Relaxed crystal structures

Y2Fe12Co5 (R-3m), relaxed in r2SCAN:
{"group": "R-3m", "cell": {"a": 8.489, "c": 12.331}, "sites": [["Y", "6c", 0, 0, 0.346], ["Fe", "18f", 0.2949, 0, 0], ["Fe", "18h", 0.162, 0.838, 0.1746], ["Co", "6c", 0, 0, 0.0927], ["Co", "9d", 0.5, 0, 0.5]]}
